Relaxed crystal structures

K2Ga4O7 (C2/c), relaxed in r2SCAN+rVV10:
{"group": "C2/c", "cell": {"a": 9.977, "b": 5.357, "c": 15.573, "beta": 109.94}, "sites": [["K", "8f", 0.807, 0.4694, 0.0661], ["Ga", "8f", 0.2269, 0.4458, 0.1899], ["Ga", "8f", 0.0156, 0.9323, 0.117], ["O", "4a", 0, 0, 0], ["O", "8f", 0.1784, 0.1043, 0.1963], ["O", "8f", 0.06, 0.6082, 0.1474], ["O", "8f", 0.3344, 0.4856, 0.1172]]}

TiGeO4 (P-421m), relaxed in r2SCAN+rVV10:
{"group": "P-42_1m", "cell": {"a": 4.483, "c": 5.87}, "sites": [["Ti", "2c", 0, 0.5, 0.1257], ["Ge", "2c", 0, 0.5, 0.6212], ["O", "4e", 0.308, 0.808, 0.1334], ["O", "4e", 0.3014, 0.8014, 0.6203]]}
